Relaxed structures from a DFT study of a Si dangling bond (backed by two O and one Si) near the interface of SiO2 on Si(110)

They can include metastable forms and reference structures, such as a clean host or a free molecule. Learned potentials proposed many of the starting structures, and made any amorphous part.

A reaction's end (H8O74Si152), relaxed in r2SCAN:
234
Lattice="10.8886 0 0 0 11.5491 0 -0.1241 0.8352 31.0585" pbc="T T T"
Si 1.518 4.086 0.533
Si 1.506 0.31 0.608
Si 7.931 2.151 0.619
Si 7.961 6.076 0.641
Si 2.863 6.034 0.686
Si 1.44 7.891 0.668
Si 2.728 9.862 0.699
Si 6.631 0.203 0.831
Si 2.91 2.195 0.764
Si 6.677 4.125 0.846
Si 8.072 9.92 0.805
Si 6.689 8.029 0.857
Si 9.506 2.192 2.428
Si 0.031 4.108 2.433
Si 9.525 6.035 2.447
Si 0.019 0.291 2.488
Si 0.001 7.952 2.55
Si 9.547 9.902 2.617
Si 4.072 6.034 2.7
Si 3.996 9.878 2.689
Si 5.351 0.243 2.761
Si 4.056 2.201 2.785
Si 5.404 4.113 2.779
Si 5.385 7.988 2.774
Si 8.189 2.189 4.445
Si 1.299 0.276 4.502
Si 1.293 4.12 4.471
Si 8.194 6.037 4.453
Si 1.304 7.959 4.531
Si 6.823 0.264 4.573
Si 2.642 2.2 4.614
Si 6.841 4.115 4.594
Si 2.659 6.037 4.56
Si 6.833 7.965 4.597
Si 2.642 9.892 4.578
Si 8.187 9.893 4.553
Si 9.505 2.191 6.413
Si 10.855 4.121 6.421
Si 9.503 6.046 6.421
Si 5.431 0.271 6.476
Si 10.861 0.27 6.45
Si 4.065 2.198 6.488
Si 5.44 4.118 6.487
Si 4.064 6.038 6.461
Si -0.026 7.963 6.473
Si 5.431 7.965 6.491
Si 4.062 9.893 6.468
Si 9.514 9.892 6.486
Si 8.144 2.194 8.348
Si 1.344 4.12 8.349
Si 1.351 0.269 8.373
Si 6.783 0.269 8.399
Si 2.709 2.197 8.401
Si 6.786 4.12 8.408
Si 2.712 6.042 8.387
Si 8.141 6.048 8.352
Si 1.353 7.966 8.394
Si 6.779 7.969 8.419
Si 2.714 9.893 8.404
Si 8.142 9.892 8.397
Si 4.066 2.196 10.321
Si 9.512 2.193 10.271
Si -0.019 4.125 10.274
Si 5.427 4.122 10.329
Si 4.07 6.048 10.315
Si 9.512 6.052 10.27
Si -0.004 7.969 10.328
Si 4.066 9.893 10.341
Si 9.518 9.889 10.308
Si -0.014 11.816 10.299
Si 5.425 11.818 10.32
Si 5.428 7.973 10.351
Si 2.692 2.196 12.227
Si 8.147 2.193 12.195
Si 1.348 4.135 12.198
Si 6.794 4.127 12.242
Si 2.716 6.053 12.235
Si 8.153 6.056 12.193
Si 8.165 9.889 12.231
Si 1.343 11.811 12.233
Si 6.796 11.805 12.23
Si 1.35 7.974 12.277
Si 6.789 7.98 12.281
Si 2.714 9.896 12.278
Si 4.084 2.179 14.118
Si 9.548 2.2 14.08
Si -0.012 4.132 14.112
Si 9.515 6.068 14.102
Si 5.432 11.816 14.149
Si 5.422 4.114 14.163
Si 4.083 6.067 14.156
Si 0.003 7.974 14.226
Si 5.426 7.989 14.227
Si 4.045 9.896 14.24
Si 9.514 9.879 14.16
Si -0.016 11.809 14.158
Si 2.763 2.157 16.041
Si 8.258 2.218 16.015
Si 1.456 4.099 15.953
Si 8.093 6.065 15.963
Si 8.101 9.898 16.041
Si 6.856 11.877 16.019
Si 6.809 4.103 16.064
Si 2.7 6.068 16.051
Si 1.332 11.834 16.095
Si 1.271 7.966 16.247
Si 6.711 7.989 16.22
Si 2.673 9.887 16.2
Si 9.514 5.893 17.782
Si 9.657 2.277 17.94
Si 0.178 4.152 17.861
Si 9.426 9.954 17.95
Si 5.534 11.851 17.931
Si 4.119 2.176 17.962
Si 5.447 4.096 18.002
Si 4.019 5.977 17.983
Si -0.007 11.781 18.048
Si 4.079 10.059 18.124
Si 5.249 7.946 18.188
Si 10.647 7.934 18.158
O 8.478 5.383 18.992
H 3.244 2.161 19.172
O 8.591 2.655 19.152
O 0.992 4.31 19.297
O 3.088 5.912 19.339
O 8.471 10.108 19.317
O 6.419 11.768 19.324
O 6.326 4.002 19.41
O 0.909 11.527 19.393
O 3.399 10.67 19.518
Si 7.916 4.024 19.69
O 5.975 7.626 19.656
H 8.242 6.898 19.902
H 8.464 8.444 19.911
Si 1.89 5.298 20.224
Si 1.974 10.699 20.302
Si 7.38 10.871 20.252
O 8.671 7.623 20.38
Si 0.483 8.008 20.432
O 1.665 9.128 20.451
O 1.024 6.519 20.825
O 6.614 9.703 21.073
O 8.291 4.132 21.232
Si 6.013 8.195 21.172
O 8.078 11.869 21.307
O 2.469 4.448 21.454
H 10.478 8.465 21.498
O 1.937 11.414 21.747
O 4.518 8.335 21.802
O 6.743 7.187 22.238
O 4.925 3.971 22.349
O 3.102 2.054 22.38
Si 3.338 3.649 22.523
O 6.588 2.015 22.746
Si 8.703 4.609 22.703
Si 7.684 0.839 22.79
O 9.095 6.183 22.77
Si 2.06 0.953 22.942
O 9.956 3.747 23.224
Si 7.996 7.263 23.284
O 0.685 1.696 23.378
Si 6.063 3.406 23.367
Si 4.352 8.382 23.413
O 8.3 8.861 23.435
O 9.01 1.307 23.553
O 7.35 4.364 23.576
O 6.991 11.191 23.587
O 3.064 9.253 23.809
Si 10.202 2.312 23.944
O 4.088 6.883 23.996
O 2.915 4.024 24.051
O 5.696 9.021 24.075
Si 7.148 9.73 24.21
O 2.618 11.766 24.276
O 0.693 10.107 24.723
O 5.331 3.256 24.815
H 0.258 9.252 24.751
Si 2.299 10.267 24.812
O 7.789 6.84 24.857
Si 3.886 3.786 25.337
Si 3.587 6.694 25.529
O 10.133 2.549 25.554
O 1.98 6.934 25.632
O 7.545 9.923 25.766
O 10.27 7.166 25.91
O 9.069 4.885 26.127
O 3.995 5.226 26.078
Si 8.793 6.478 26.077
H 6.639 0.707 26.314
O 3.26 2.672 26.308
O 2.829 10.029 26.33
O 4.331 7.841 26.379
Si 9.462 3.436 26.732
Si 0.787 7.02 26.713
Si 6.737 10.884 26.809
O 5.277 10.268 27.015
Si 4.037 9.267 27.09
O 8.124 2.791 27.394
O 8.13 7.039 27.436
O 1.366 1.291 27.574
Si 2.642 2.265 27.731
O 0.851 5.739 27.669
O 1.008 8.285 27.682
O 10.468 3.562 27.999
O 7.471 10.86 28.25
O 9.859 12.013 28.348
O 2.169 3.615 28.5
O 9.682 9.41 28.499
O 3.73 1.468 28.63
Si 0.783 4.445 28.608
O 3.823 8.869 28.649
O 7.371 4.942 28.705
Si 0.536 12.108 28.748
O 5.924 2.824 28.844
Si 7.446 3.343 28.761
Si 7.407 6.541 28.784
O 5.896 7.128 28.863
Si 0.356 9.164 28.853
O 1.109 10.599 28.922
Si 8.93 10.792 28.887
Si 4.748 7.974 29.639
Si 4.802 2.044 29.692
O 8.297 2.9 30.082
O 8.287 6.973 30.089
O 0.671 1.321 30.174
O 0.55 4.853 30.157
O 0.476 8.491 30.315
O 3.765 6.965 30.444
O 5.525 0.88 30.549
O 8.861 10.871 30.496
O 5.507 8.98 30.649
H 3.546 10.698 30.616
O 4.009 3.028 30.704
H 5.594 5.023 30.773

A reaction's end (H8O74Si152), relaxed in r2SCAN:
234
Lattice="10.8886 0 0 0 11.5491 0 -0.1241 0.8352 31.0585" pbc="T T T"
Si 1.522 4.092 0.536
Si 1.506 0.316 0.611
Si 7.93 2.156 0.622
Si 7.965 6.081 0.633
Si 2.866 6.043 0.676
Si 1.439 7.897 0.668
Si 2.727 9.867 0.698
Si 6.631 0.208 0.832
Si 2.911 2.199 0.767
Si 6.678 4.132 0.842
Si 8.073 9.925 0.806
Si 6.692 8.034 0.854
Si 9.507 2.197 2.428
Si 0.033 4.113 2.434
Si 9.524 6.038 2.444
Si 0.018 0.296 2.489
Si -0.001 7.956 2.547
Si 9.546 9.906 2.618
Si 4.073 6.038 2.693
Si 3.996 9.882 2.687
Si 5.349 0.247 2.761
Si 4.057 2.205 2.787
Si 5.405 4.118 2.776
Si 5.386 7.991 2.771
Si 8.188 2.193 4.444
Si 1.298 0.279 4.502
Si 1.292 4.124 4.471
Si 8.192 6.04 4.451
Si 1.302 7.962 4.526
Si 6.822 0.268 4.572
Si 2.64 2.204 4.614
Si 6.84 4.119 4.591
Si 2.658 6.041 4.553
Si 6.832 7.968 4.594
Si 2.64 9.895 4.574
Si 8.185 9.897 4.552
Si 10.859 0.272 6.449
Si 9.503 2.193 6.412
Si 10.853 4.123 6.42
Si 9.5 6.048 6.421
Si 5.428 0.274 6.473
Si 4.061 2.2 6.488
Si 5.437 4.12 6.483
Si 4.062 6.04 6.454
Si 5.429 7.967 6.486
Si 10.859 7.965 6.465
Si 4.059 9.895 6.464
Si 9.51 9.894 6.486
Si 8.139 2.196 8.346
Si 1.34 4.121 8.348
Si 1.348 0.27 8.372
Si 6.777 0.271 8.396
Si 2.704 2.198 8.402
Si 6.781 4.12 8.405
Si 2.709 6.043 8.38
Si 8.135 6.049 8.353
Si 1.35 7.967 8.381
Si 6.774 7.97 8.416
Si 2.71 9.894 8.398
Si 8.136 9.894 8.396
Si 4.058 2.196 10.324
Si 9.508 2.193 10.268
Si -0.025 4.125 10.271
Si 5.421 4.121 10.325
Si 4.063 6.047 10.309
Si 9.505 6.051 10.272
Si -0.013 7.97 10.308
Si 5.423 7.972 10.346
Si 4.06 9.894 10.335
Si 9.512 9.891 10.307
Si -0.019 11.817 10.297
Si 5.419 11.819 10.317
Si 2.682 2.195 12.23
Si 8.146 2.192 12.194
Si 1.334 4.13 12.199
Si 6.791 4.122 12.236
Si 2.702 6.05 12.225
Si 8.149 6.051 12.2
Si 1.339 7.973 12.248
Si 8.161 9.892 12.234
Si 1.332 11.812 12.234
Si 6.792 11.808 12.224
Si 6.788 7.98 12.273
Si 2.702 9.896 12.266
Si 4.071 2.18 14.123
Si 9.525 2.192 14.096
Si -0.022 4.122 14.12
Si 4.085 6.063 14.133
Si 9.504 6.057 14.119
Si 5.421 11.82 14.136
Si 5.416 4.109 14.152
Si -0.016 7.973 14.181
Si 5.421 7.989 14.209
Si 4.043 9.9 14.218
Si 9.502 9.887 14.171
Si -0.02 11.812 14.166
Si 8.217 2.201 16.028
Si 1.457 4.101 15.953
Si 8.084 6.046 15.99
Si 2.716 6.06 16.029
Si 6.794 11.858 16.038
Si 2.772 2.161 16.065
Si 6.785 4.094 16.061
Si 1.306 7.966 16.144
Si 8.073 9.901 16.053
Si 1.327 11.844 16.107
Si 6.708 7.978 16.195
Si 2.677 9.896 16.174
Si 9.507 5.931 17.817
Si 9.632 2.321 17.939
Si 0.176 4.177 17.858
Si 9.422 9.963 17.946
Si 4.121 2.176 18.008
Si 5.45 4.108 18.017
Si 4.02 5.982 17.975
Si 10.688 7.961 17.987
Si -0.04 11.815 18.048
Si 5.473 11.802 17.973
Si 4.016 9.982 18.15
Si 5.286 7.93 18.163
O 8.588 2.751 19.147
O 8.579 5.5 19.117
H 3.222 2.166 19.201
O 1.02 4.29 19.287
O 3.074 5.951 19.322
O 6.45 11.707 19.302
O 6.361 4.119 19.4
O 8.557 10.08 19.375
O 0.86 11.57 19.408
O 3.194 10.356 19.543
O 6.088 7.65 19.596
Si 7.948 4.132 19.718
Si 1.885 5.314 20.205
Si 0.316 7.926 20.254
Si 7.423 10.851 20.252
Si 1.813 10.654 20.352
H 9.233 8.796 20.61
O 0.965 6.526 20.749
O 1.192 9.208 20.714
O 9.726 8.032 20.941
Si 6.11 8.165 21.124
O 6.667 9.689 21.085
O 8.271 4.126 21.275
O 8.085 11.878 21.305
O 2.491 4.528 21.467
O 1.959 11.444 21.744
O 4.628 8.214 21.792
O 6.986 7.194 22.097
O 3.077 2.106 22.356
O 4.946 3.973 22.362
Si 3.349 3.691 22.525
Si 8.725 4.574 22.74
Si 7.693 0.816 22.802
O 6.603 1.999 22.779
O 9.199 6.12 22.84
Si 2.09 0.969 22.946
O 9.965 3.677 23.228
H 1.047 7.812 23.187
Si 8.133 7.271 23.261
H 0.483 7.351 23.327
O 0.707 1.654 23.436
Si 6.078 3.397 23.385
Si 4.441 8.33 23.4
O 8.414 8.872 23.445
O 9.025 1.243 23.581
O 7.368 4.347 23.617
O 6.996 11.149 23.57
O 3.192 9.271 23.764
Si 10.209 2.26 23.972
O 4.111 6.856 24.005
O 5.811 8.917 24.046
O 2.931 4.05 24.058
Si 7.222 9.7 24.206
O 2.724 11.782 24.247
H 0.381 9.259 24.474
O 0.791 10.113 24.633
O 5.332 3.242 24.826
O 7.838 6.86 24.83
Si 2.394 10.276 24.758
Si 3.895 3.788 25.346
Si 3.621 6.687 25.546
O 10.127 2.522 25.577
O 2.021 6.937 25.665
O 7.596 9.921 25.763
O 10.297 7.149 25.919
O 9.074 4.877 26.116
O 4.026 5.221 26.1
Si 8.814 6.475 26.067
H 6.693 0.712 26.285
O 3.249 2.679 26.308
O 2.869 10.021 26.29
O 4.384 7.842 26.369
Si 9.463 3.434 26.738
Si 0.81 7.029 26.727
Si 6.775 10.89 26.787
O 5.308 10.282 26.97
Si 4.076 9.273 27.065
O 8.124 2.794 27.402
O 8.135 7.032 27.422
O 1.367 1.296 27.577
Si 2.642 2.27 27.735
O 0.87 5.753 27.691
O 1.023 8.3 27.687
O 10.471 3.575 28.001
O 7.478 10.866 28.244
O 9.861 12.02 28.352
O 2.17 3.617 28.51
O 9.687 9.416 28.5
O 3.733 1.472 28.629
Si 0.787 4.451 28.616
O 3.854 8.891 28.626
O 7.375 4.947 28.71
O 5.924 2.832 28.849
Si 7.447 3.348 28.767
Si 7.416 6.546 28.777
Si 0.537 12.115 28.753
O 5.906 7.136 28.86
Si 0.361 9.172 28.854
O 1.112 10.608 28.93
Si 8.933 10.797 28.888
Si 4.757 7.987 29.628
Si 4.803 2.047 29.694
O 8.299 2.902 30.086
O 8.295 6.981 30.082
O 0.67 1.33 30.178
O 0.546 4.851 30.166
O 0.475 8.497 30.317
O 3.761 6.987 30.427
O 5.527 0.883 30.549
O 8.861 10.876 30.497
O 5.512 8.989 30.645
H 3.544 10.702 30.615
O 4.01 3.03 30.707
H 5.591 5.028 30.771

A reaction's end (H8O74Si152), relaxed in r2SCAN:
234
Lattice="10.8886 0 0 0 11.5491 0 -0.1241 0.8352 31.0585" pbc="T T T"
Si 1.52 4.087 0.537
Si 1.508 0.311 0.608
Si 7.932 2.151 0.622
Si 7.961 6.075 0.645
Si 2.863 6.035 0.689
Si 1.44 7.893 0.668
Si 2.73 9.862 0.699
Si 6.631 0.203 0.83
Si 2.912 2.195 0.765
Si 6.678 4.124 0.848
Si 8.075 9.922 0.806
Si 6.69 8.03 0.855
Si 9.508 2.189 2.428
Si 0.032 4.105 2.434
Si 9.527 6.032 2.447
Si 0.02 0.288 2.487
Si 0.002 7.95 2.55
Si 9.548 9.899 2.619
Si 4.074 6.034 2.701
Si 3.998 9.877 2.688
Si 5.352 0.241 2.761
Si 4.058 2.199 2.785
Si 5.404 4.111 2.78
Si 5.387 7.987 2.773
Si 8.191 2.185 4.444
Si 1.301 0.271 4.5
Si 1.295 4.116 4.47
Si 8.195 6.033 4.452
Si 1.306 7.955 4.53
Si 6.825 0.26 4.572
Si 2.644 2.195 4.613
Si 6.843 4.111 4.592
Si 2.661 6.034 4.559
Si 6.835 7.961 4.595
Si 2.644 9.888 4.576
Si 8.189 9.889 4.553
Si -0.025 0.263 6.448
Si 9.508 2.184 6.411
Si 10.858 4.114 6.419
Si 9.506 6.04 6.419
Si 5.434 0.264 6.475
Si 4.067 2.191 6.485
Si 5.442 4.111 6.485
Si 4.067 6.031 6.459
Si -0.024 7.957 6.471
Si 5.434 7.959 6.489
Si 4.064 9.887 6.466
Si 9.516 9.885 6.485
Si 8.147 2.186 8.346
Si 1.347 4.111 8.346
Si 8.143 6.04 8.348
Si 1.354 0.261 8.369
Si 6.786 0.26 8.397
Si 2.712 2.188 8.398
Si 6.789 4.111 8.405
Si 2.715 6.033 8.385
Si 1.357 7.958 8.39
Si 6.781 7.961 8.417
Si 2.717 9.885 8.401
Si 8.144 9.883 8.396
Si 4.069 2.185 10.317
Si 9.515 2.182 10.267
Si -0.016 4.114 10.269
Si 5.43 4.111 10.325
Si 4.073 6.037 10.311
Si 9.516 6.042 10.263
Si 0 7.96 10.323
Si 5.431 7.963 10.347
Si 4.069 9.883 10.336
Si 9.522 9.878 10.305
Si -0.011 11.806 10.295
Si 5.429 11.807 10.319
Si 2.695 2.183 12.222
Si 8.15 2.18 12.191
Si 1.351 4.122 12.192
Si 6.799 4.115 12.237
Si 2.718 6.041 12.23
Si 8.157 6.044 12.184
Si 8.17 9.876 12.228
Si 1.346 11.799 12.227
Si 6.801 11.792 12.229
Si 1.354 7.963 12.271
Si 6.793 7.968 12.276
Si 2.718 9.885 12.272
Si 4.094 2.165 14.107
Si 9.549 2.185 14.077
Si -0.012 4.119 14.105
Si 4.087 6.053 14.15
Si 9.518 6.057 14.091
Si 5.428 4.101 14.157
Si 0.007 7.962 14.218
Si 5.43 7.974 14.222
Si 4.051 9.882 14.232
Si 9.515 9.866 14.159
Si -0.014 11.795 14.151
Si 5.439 11.802 14.15
Si 1.463 4.081 15.938
Si 8.095 6.054 15.949
Si 2.77 2.143 16.024
Si 8.258 2.201 16.012
Si 2.703 6.051 16.043
Si 8.107 9.884 16.044
Si 6.854 11.859 16.029
Si 6.816 4.088 16.056
Si 1.342 11.821 16.08
Si 1.273 7.951 16.24
Si 6.714 7.98 16.215
Si 2.675 9.872 16.186
Si 0.184 4.125 17.842
Si 9.524 5.865 17.76
Si 9.665 2.247 17.931
Si 5.526 11.842 17.946
Si 4.114 2.167 17.952
Si 5.458 4.074 17.996
Si 4.032 5.957 17.97
Si 9.418 9.939 17.965
Si 0 11.755 18.023
Si 10.633 7.919 18.137
Si 4.067 10.048 18.117
Si 5.237 7.941 18.176
O 8.485 5.321 18.946
H 3.233 2.159 19.158
O 8.609 2.606 19.161
O 0.996 4.293 19.282
O 3.108 5.881 19.331
O 8.492 10.213 19.296
O 6.337 3.961 19.406
O 0.904 11.528 19.384
O 6.383 11.778 19.351
O 3.368 10.618 19.518
Si 7.93 3.983 19.671
H 7.949 7.053 19.71
O 5.931 7.63 19.662
Si 1.9 5.275 20.204
O 8.542 7.612 20.226
Si 7.391 10.886 20.247
Si 1.953 10.708 20.311
Si 0.49 7.987 20.387
O 1.599 9.155 20.54
O 1.043 6.506 20.8
H 8.928 6.987 20.854
O 6.616 9.729 21.075
O 8.32 4.133 21.213
Si 6.01 8.233 21.165
O 8.07 11.893 21.314
H 10.374 8.33 21.399
O 2.454 4.432 21.45
O 1.938 11.452 21.742
O 4.516 8.373 21.805
O 6.73 7.219 22.242
O 4.918 4 22.346
O 3.122 2.064 22.412
Si 3.336 3.663 22.529
O 6.576 2.038 22.748
Si 8.695 4.627 22.686
O 9.054 6.226 22.711
Si 7.68 0.867 22.788
Si 2.055 0.976 22.948
O 9.956 3.805 23.247
Si 7.954 7.28 23.316
O 0.683 1.74 23.362
Si 6.054 3.43 23.36
Si 4.346 8.412 23.414
O 9.003 1.362 23.542
O 8.286 8.868 23.473
O 7.34 4.396 23.552
O 7.004 11.223 23.606
O 3.054 9.275 23.816
Si 10.203 2.352 23.941
O 4.089 6.91 23.996
O 2.913 4.053 24.054
O 5.686 9.053 24.084
Si 7.137 9.761 24.227
O 2.584 11.781 24.289
O 0.677 10.106 24.739
O 5.332 3.288 24.813
H 0.245 9.251 24.785
Si 2.282 10.28 24.824
O 7.786 6.813 24.869
Si 3.885 3.81 25.339
Si 3.587 6.716 25.529
O 10.143 2.563 25.555
O 1.98 6.949 25.631
O 7.527 9.944 25.786
O 10.269 7.166 25.909
O 9.071 4.885 26.143
O 3.997 5.249 26.081
Si 8.796 6.475 26.093
H 6.62 0.728 26.334
O 3.263 2.691 26.307
O 2.821 10.044 26.339
O 4.33 7.863 26.379
Si 9.469 3.435 26.742
Si 0.787 7.024 26.715
Si 6.724 10.906 26.831
O 5.265 10.288 27.045
Si 4.028 9.281 27.101
O 8.13 2.788 27.399
O 8.132 7.046 27.444
O 1.372 1.298 27.571
Si 2.647 2.273 27.728
O 0.852 5.74 27.664
O 1.001 8.289 27.683
O 10.475 3.562 28.008
O 7.469 10.882 28.265
O 9.863 12.023 28.348
O 2.175 3.622 28.502
O 9.679 9.421 28.499
O 3.736 1.472 28.624
Si 0.789 4.449 28.611
O 7.372 4.943 28.699
O 3.812 8.866 28.655
Si 0.541 12.115 28.746
O 5.927 2.826 28.845
Si 7.449 3.344 28.764
Si 7.404 6.542 28.789
O 5.893 7.129 28.862
Si 0.352 9.171 28.854
O 1.109 10.604 28.918
Si 8.932 10.805 28.893
Si 4.745 7.973 29.641
Si 4.804 2.045 29.692
O 8.3 2.904 30.085
O 8.285 6.972 30.092
O 0.678 1.326 30.172
O 0.555 4.861 30.158
O 0.473 8.496 30.315
O 3.766 6.962 30.447
O 5.526 0.88 30.548
O 8.871 10.881 30.502
O 5.507 8.98 30.648
H 3.546 10.698 30.615
O 4.01 3.028 30.702
H 5.598 5.022 30.772

A reaction's end (H8O74Si152), relaxed in r2SCAN:
234
Lattice="10.8886 0 0 0 11.5491 0 -0.1241 0.8352 31.0585" pbc="T T T"
Si 1.521 4.09 0.538
Si 1.506 0.313 0.61
Si 7.93 2.153 0.624
Si 7.963 6.078 0.638
Si 2.866 6.039 0.677
Si 1.439 7.894 0.663
Si 2.728 9.864 0.696
Si 6.63 0.205 0.832
Si 2.91 2.197 0.767
Si 6.678 4.128 0.843
Si 8.072 9.923 0.805
Si 6.69 8.031 0.853
Si 9.507 2.195 2.428
Si 0.032 4.111 2.434
Si 9.524 6.037 2.446
Si 0.018 0.293 2.488
Si 0 7.955 2.544
Si 9.546 9.904 2.616
Si 4.073 6.037 2.693
Si 3.996 9.88 2.685
Si 5.349 0.245 2.761
Si 4.057 2.203 2.786
Si 5.405 4.116 2.776
Si 5.386 7.99 2.77
Si 8.189 2.191 4.443
Si 1.299 0.278 4.5
Si 1.292 4.123 4.47
Si 8.193 6.039 4.452
Si 1.304 7.961 4.522
Si 8.186 9.896 4.55
Si 6.823 0.267 4.571
Si 2.641 2.202 4.613
Si 6.841 4.117 4.589
Si 2.659 6.04 4.552
Si 6.833 7.967 4.592
Si 2.641 9.894 4.573
Si 10.861 0.272 6.447
Si 9.505 2.192 6.411
Si 10.854 4.123 6.419
Si 9.502 6.048 6.421
Si 5.43 0.274 6.473
Si 4.064 2.2 6.486
Si 5.439 4.12 6.48
Si 4.064 6.04 6.451
Si 5.431 7.967 6.484
Si 10.861 7.966 6.461
Si 4.062 9.895 6.462
Si 9.512 9.894 6.482
Si 8.142 2.196 8.345
Si 1.343 4.122 8.346
Si 1.352 0.271 8.368
Si 6.779 0.272 8.397
Si 2.708 2.199 8.399
Si 6.784 4.121 8.4
Si 2.712 6.043 8.376
Si 8.138 6.05 8.353
Si 1.353 7.968 8.375
Si 6.776 7.971 8.413
Si 2.714 9.895 8.396
Si 8.138 9.895 8.39
Si 4.062 2.198 10.321
Si 9.512 2.194 10.266
Si -0.022 4.126 10.269
Si 5.425 4.122 10.319
Si 4.067 6.047 10.304
Si 9.509 6.053 10.272
Si -0.009 7.972 10.3
Si 5.426 7.973 10.343
Si 4.065 9.895 10.333
Si 9.517 9.893 10.296
Si -0.014 11.819 10.292
Si 5.422 11.822 10.32
Si 2.686 2.198 12.228
Si 8.152 2.193 12.192
Si 1.335 4.131 12.198
Si 6.798 4.125 12.227
Si 2.705 6.052 12.219
Si 8.154 6.055 12.202
Si 1.344 7.976 12.238
Si 8.166 9.897 12.22
Si 1.339 11.814 12.228
Si 6.796 11.812 12.229
Si 6.794 7.984 12.269
Si 2.708 9.899 12.264
Si 4.078 2.183 14.119
Si 9.528 2.188 14.098
Si -0.022 4.123 14.119
Si 5.42 4.113 14.137
Si 4.094 6.07 14.122
Si 9.508 6.061 14.124
Si 5.43 11.824 14.147
Si -0.012 7.978 14.168
Si 5.428 7.995 14.205
Si 4.051 9.907 14.216
Si 9.508 9.894 14.152
Si -0.01 11.815 14.16
Si 1.47 4.111 15.941
Si 8.215 2.191 16.03
Si 6.799 4.088 16.036
Si 2.727 6.071 16.016
Si 8.08 6.05 15.996
Si 8.086 9.909 16.03
Si 2.782 2.171 16.062
Si 1.319 7.977 16.12
Si 6.778 11.85 16.072
Si 1.337 11.853 16.104
Si 6.716 7.991 16.192
Si 2.688 9.904 16.17
Si 0.19 4.191 17.842
Si 9.529 5.947 17.803
Si 9.644 2.338 17.926
Si 4.052 5.981 17.946
Si 9.418 9.98 17.929
Si 4.126 2.197 18.011
Si 5.479 4.116 17.985
Si 10.7 7.984 17.952
Si -0.04 11.83 18.038
Si 5.444 11.801 18.026
Si 5.296 7.939 18.163
Si 3.984 9.966 18.177
O 8.624 2.794 19.148
H 3.219 2.223 19.198
O 8.661 5.554 19.178
O 1.021 4.32 19.278
O 3.142 5.898 19.312
O 8.486 10.14 19.278
O 6.406 4.18 19.357
O 0.858 11.621 19.406
O 6.391 11.742 19.373
O 6.101 7.65 19.595
O 3.092 10.239 19.553
Si 7.979 4.168 19.719
Si 1.925 5.319 20.188
Si 0.285 7.916 20.218
Si 7.422 10.854 20.248
Si 1.736 10.647 20.363
H 9.168 7.101 20.596
O 1.061 6.576 20.712
O 9.656 7.904 20.825
O 0.977 9.273 20.759
Si 6.12 8.178 21.122
O 6.661 9.7 21.088
O 8.258 4.153 21.284
O 8.106 11.869 21.304
O 2.489 4.521 21.463
O 1.948 11.434 21.748
O 4.639 8.207 21.793
O 7.004 7.198 22.088
O 3.073 2.097 22.35
O 4.945 3.96 22.356
Si 3.346 3.682 22.518
Si 7.702 0.807 22.794
O 6.614 1.994 22.769
Si 8.712 4.569 22.76
Si 2.086 0.963 22.945
O 9.184 6.121 22.852
O 9.955 3.672 23.234
H 1.013 7.808 23.151
Si 8.116 7.273 23.288
O 0.707 1.656 23.438
Si 6.073 3.381 23.383
H 0.456 7.36 23.353
Si 4.445 8.326 23.399
O 8.418 8.865 23.473
O 9.026 1.236 23.589
O 7.356 4.34 23.63
O 6.996 11.148 23.568
O 3.195 9.268 23.76
Si 10.208 2.254 23.978
O 4.112 6.852 24.003
O 5.815 8.91 24.049
O 2.929 4.043 24.052
Si 7.222 9.704 24.214
O 2.723 11.778 24.247
H 0.394 9.256 24.406
O 0.793 10.097 24.638
O 5.323 3.221 24.82
O 7.819 6.845 24.847
Si 2.395 10.27 24.756
Si 3.889 3.778 25.34
Si 3.619 6.68 25.543
O 10.129 2.517 25.582
O 2.018 6.929 25.66
O 7.589 9.931 25.77
O 10.291 7.138 25.914
O 9.069 4.868 26.12
O 4.026 5.212 26.091
Si 8.81 6.466 26.076
H 6.668 0.714 26.296
O 3.241 2.674 26.306
O 2.871 10.017 26.288
O 4.379 7.834 26.369
Si 9.462 3.426 26.743
Si 0.806 7.025 26.721
Si 6.765 10.893 26.797
O 5.306 10.27 26.986
Si 4.072 9.263 27.069
O 8.123 2.786 27.405
O 8.141 7.029 27.432
O 1.365 1.294 27.577
Si 2.639 2.268 27.734
O 0.867 5.752 27.69
O 1.016 8.299 27.678
O 10.47 3.572 28.005
O 7.474 10.873 28.25
O 9.86 12.02 28.352
O 2.169 3.616 28.509
O 9.683 9.415 28.499
O 3.732 1.471 28.628
Si 0.786 4.45 28.617
O 3.845 8.877 28.628
O 7.376 4.942 28.711
O 5.923 2.829 28.85
Si 7.446 3.343 28.769
Si 7.416 6.541 28.783
Si 0.358 9.17 28.849
Si 0.537 12.112 28.753
O 5.906 7.131 28.861
O 1.11 10.605 28.926
Si 8.932 10.797 28.89
Si 4.755 7.979 29.63
Si 4.801 2.046 29.694
O 8.298 2.898 30.089
O 8.295 6.976 30.088
O 0.671 1.327 30.178
O 0.547 4.851 30.166
O 0.477 8.492 30.311
O 3.763 6.977 30.43
O 8.863 10.875 30.498
O 5.524 0.881 30.55
O 5.51 8.985 30.644
H 3.544 10.701 30.612
O 4.008 3.029 30.706
H 5.594 5.025 30.771
